Relaxed point defects in CdZnSi2P4 (I-4)

Each is one defect in a periodic cell, named by the atoms that it adds and removes. Nearby atoms may have rearranged, and its site needn't be the most stable one. Unless it was free, the lattice is the bulk crystal's, which may come from another functional.

Na in place of one Cd atom (Cd5NaP24Si12Zn6, charge +1), relaxed in r2SCAN:
48
Lattice="2.7633 -8.29 -5.2562 2.7633 8.29 -5.2562 8.29 -2.7633 5.2562" pbc="T T T"
Zn 5.614 -2.879 -7.864
P 6.821 -1.205 -6.699
P 4.202 1.146 -6.728
P 4.279 -4.296 -6.529
Cd 8.265 -2.763 -5.321
Si 5.493 -0.027 -5.304
Si 5.565 -5.524 -5.182
Cd 2.784 -2.745 -5.187
Na 13.478 -2.998 -4.875
P 9.866 -1.363 -3.977
P 6.723 1.306 -3.967
P 4.328 4.19 -3.987
P 4.335 -6.883 -3.947
P 6.762 -4.157 -3.868
P 4.318 -1.276 -3.846
P 10.232 -6.41 -3.637
P 11.752 -4.777 -3.611
Zn 8.288 -0.035 -2.754
Si 5.519 -8.254 -2.664
Zn 2.813 -5.542 -2.704
Si 5.526 2.758 -2.727
Si 10.915 -2.793 -2.581
Si 5.537 -2.729 -2.611
Zn 2.721 0.013 -2.556
Zn 8.204 -5.454 -2.537
P 9.652 1.498 -1.53
P 6.941 4.018 -1.51
P 9.66 -9.468 -1.358
P 6.965 -7.084 -1.372
P 4.088 -3.958 -1.398
P 7.013 -1.497 -1.357
P 4.101 1.633 -1.375
P 9.545 -3.952 -1.258
P 1.374 -1.497 -1.299
Si 8.262 2.716 -0.348
Si 2.755 -2.733 -0.071
Cd 5.379 -0.062 -0.129
Cd 11.059 -0.027 -0.078
Si 8.326 -8.276 -0.044
Cd 5.539 -5.493 -0.02
Si 8.264 -2.702 0.071
P 9.505 -6.978 1.364
P 7.085 -4.068 1.377
P 3.957 -1.451 1.381
P 9.522 -1.386 1.389
Si 8.359 -5.487 2.6
Zn 5.591 -2.684 2.599
Si 8.39 0.004 2.746

Na in place of one Cd atom (Cd5NaP24Si12Zn6, charge +3), relaxed in r2SCAN:
48
Lattice="2.7633 -8.29 -5.2562 2.7633 8.29 -5.2562 8.29 -2.7633 5.2562" pbc="T T T"
Zn 5.432 -2.668 -7.873
Si 8.281 -0.08 -7.94
Zn 5.533 2.577 -7.95
P 4.205 -4.308 -6.594
P 6.879 -1.222 -6.609
P 4.182 1.22 -6.597
Cd 2.773 -2.755 -5.264
Si 5.549 0.014 -5.325
Si 5.497 -5.544 -5.209
Cd 8.252 -2.799 -5.202
Cd 2.742 2.712 -5.173
Si 10.984 -0.086 -4.961
Cd 8.29 2.816 -4.967
Si 5.477 5.453 -4.953
P 4.302 -6.965 -3.964
P 12.363 -4.06 -4
P 4.345 -1.263 -3.949
P 6.699 1.304 -3.881
P 6.665 -4.221 -3.8
P 9.749 -1.39 -3.734
P 4.226 4.16 -3.728
Si 5.506 -2.677 -2.653
Zn 2.877 0.085 -2.666
Zn 8.347 -5.431 -2.645
Si 11.099 -2.806 -2.618
Si 11.117 2.586 -2.616
Zn 8.229 5.443 -2.645
Zn 8.252 0.024 -2.549
Si 5.518 2.76 -2.547
P 9.053 -9.045 -1.666
P 7.414 -7.475 -1.614
P 3.613 -3.636 -1.63
P 1.985 -2.037 -1.644
P 9.638 -3.964 -1.337
P 6.942 -1.56 -1.32
P 9.629 1.543 -1.31
P 4.086 1.562 -1.306
P 6.971 3.983 -1.333
Si 8.326 -2.737 -0.007
Cd 5.554 0.035 0.007
Si 8.364 2.855 0.014
P 7.104 1.552 1.312
P 9.567 -7.046 1.357
P 7.208 -4.069 1.432
P 4.024 -1.469 1.355
P 9.412 -1.451 1.504
Si 8.249 0.153 2.614
Na 8.328 -2.712 4.565

Na in place of one Cd atom (Cd5NaP24Si12Zn6, charge +2, atomic moments summing to 0.5 μB), relaxed in r2SCAN:
48
Lattice="2.7633 -8.29 -5.2562 2.7633 8.29 -5.2562 8.29 -2.7633 5.2562" pbc="T T T"
Zn 5.608 -2.873 -7.864
P 6.811 -1.214 -6.684
P 4.202 1.144 -6.724
P 4.278 -4.294 -6.528
Cd 8.259 -2.776 -5.31
Si 5.489 -0.026 -5.295
Si 5.567 -5.527 -5.187
Cd 2.785 -2.74 -5.197
Na 13.455 -3.003 -4.921
P 9.861 -1.375 -3.966
P 6.729 1.301 -3.967
P 4.316 4.189 -3.98
P 4.332 -6.891 -3.947
P 6.751 -4.165 -3.86
P 4.313 -1.283 -3.849
P 10.22 -6.395 -3.65
P 11.754 -4.778 -3.612
Zn 8.287 -0.038 -2.75
Zn 2.793 -5.551 -2.681
Si 5.526 2.758 -2.735
Si 5.509 -8.262 -2.631
Si 10.917 -2.797 -2.573
Si 5.533 -2.727 -2.61
Zn 2.735 0.027 -2.578
Zn 8.203 -5.443 -2.534
P 9.656 1.495 -1.534
P 6.931 4.018 -1.507
P 9.61 -9.417 -1.413
P 6.991 -7.09 -1.365
P 4.09 -3.968 -1.399
P 7.01 -1.499 -1.36
P 4.1 1.632 -1.387
P 9.547 -3.956 -1.259
P 1.412 -1.495 -1.32
Si 8.271 2.722 -0.355
Cd 5.383 -0.057 -0.143
Cd 11.06 -0.023 -0.083
Si 8.319 -8.268 0.006
Cd 5.54 -5.485 -0.001
Si 2.756 -2.745 -0.04
Si 8.268 -2.698 0.062
P 9.528 -6.975 1.374
P 7.109 -4.068 1.379
P 3.972 -1.433 1.387
P 9.524 -1.388 1.382
Si 8.368 -5.494 2.609
Zn 5.591 -2.726 2.6
Si 8.406 0.029 2.717

Na in place of one Cd atom (Cd11NaP48Si24Zn12, charge -1), relaxed in r2SCAN:
96
Lattice="-8.29 -8.29 -5.2562 8.29 -8.29 -5.2562 5.5266 -5.5266 10.5125" pbc="T T T"
P 1.615 -15.099 -9.119
Zn 0.009 -13.835 -7.908
P 1.335 -17.777 -6.634
P -4.168 -12.289 -6.616
P 1.311 -12.257 -6.634
Cd 2.743 -13.847 -5.282
Si 0.002 -11.052 -5.26
Cd -2.776 -8.296 -5.259
Cd 2.768 -8.29 -5.256
Cd 2.765 -19.333 -5.248
Si 5.504 -11.065 -5.227
P 4.333 -17.876 -3.893
P 1.189 -15.271 -3.889
P -1.203 -12.367 -3.883
P 4.284 -12.41 -3.897
P 6.67 -9.776 -3.855
P -4.33 -9.744 -3.891
P 1.199 -9.734 -3.885
P -1.21 -6.848 -3.892
P 4.325 -6.838 -3.896
Zn 2.756 -16.583 -2.628
Si 0.001 -13.814 -2.628
Si 5.519 -13.817 -2.629
Zn 2.762 -11.057 -2.627
Zn -2.769 -11.044 -2.629
Zn 8.283 -11.033 -2.642
Si -5.514 -8.263 -2.64
Si -0.002 -8.284 -2.627
Si 5.514 -8.313 -2.643
Zn -2.759 -5.508 -2.627
Zn 2.775 -5.527 -2.63
P 4.051 -20.496 -1.387
P -1.453 -15.005 -1.368
P 4.082 -15.026 -1.366
P 1.444 -12.616 -1.363
P 6.976 -12.612 -1.38
P -1.44 -9.489 -1.365
P 4.061 -9.486 -1.362
P -4.057 -7.084 -1.377
P 1.44 -7.079 -1.368
P 6.973 -7.105 -1.39
P -1.451 -3.956 -1.36
Si 2.747 -19.323 -0.03
Cd 5.528 -16.59 0.001
Si -2.763 -13.805 0.016
Si 2.763 -13.825 0.004
Si 8.284 -13.812 0.001
Cd -0.007 -11.056 0.01
Cd 5.519 -11.054 -0.02
Si -2.753 -8.273 0.002
Si 2.751 -8.285 0.006
Si 8.289 -8.298 -0.015
Cd 5.554 -5.558 0.002
Cd -0.003 -5.511 0.002
Si 2.779 -2.783 -0.027
Na 0.003 -0.011 0.009
P 3.96 -18.03 1.363
P 1.556 -15.128 1.38
P 7.087 -15.136 1.371
P -1.571 -12.482 1.386
P 3.961 -12.495 1.367
P 9.491 -12.5 1.374
P 1.552 -9.6 1.377
P 7.078 -9.611 1.356
P -1.55 -6.966 1.378
P 3.96 -6.972 1.378
P 1.566 -4.073 1.37
Si 2.767 -16.587 2.626
Si 8.298 -16.576 2.633
Zn -0.019 -13.818 2.647
Zn 5.524 -13.817 2.622
Zn 11.068 -13.803 2.649
Si -2.79 -11.038 2.648
Si 2.758 -11.049 2.631
Si 8.284 -11.045 2.625
Zn -0.004 -8.286 2.645
Zn 5.529 -8.288 2.628
Si 2.765 -5.513 2.631
P 4.21 -15.375 3.882
P 9.739 -15.377 3.891
P 6.843 -12.263 3.88
P 1.317 -12.248 3.89
P -1.308 -9.852 3.894
P 4.212 -9.851 3.881
P 9.691 -9.816 3.894
P 1.323 -6.72 3.889
P 4.212 -4.317 3.893
Si 5.527 -11.062 5.251
Si 0.02 -11.037 5.285
Cd 2.794 -8.26 5.255
Cd 8.258 -8.274 5.28
P 6.72 -9.757 6.627
P 1.236 -9.694 6.617
P 4.342 -6.84 6.644
Si 5.553 -8.296 7.901
P 7.014 -7.139 9.116
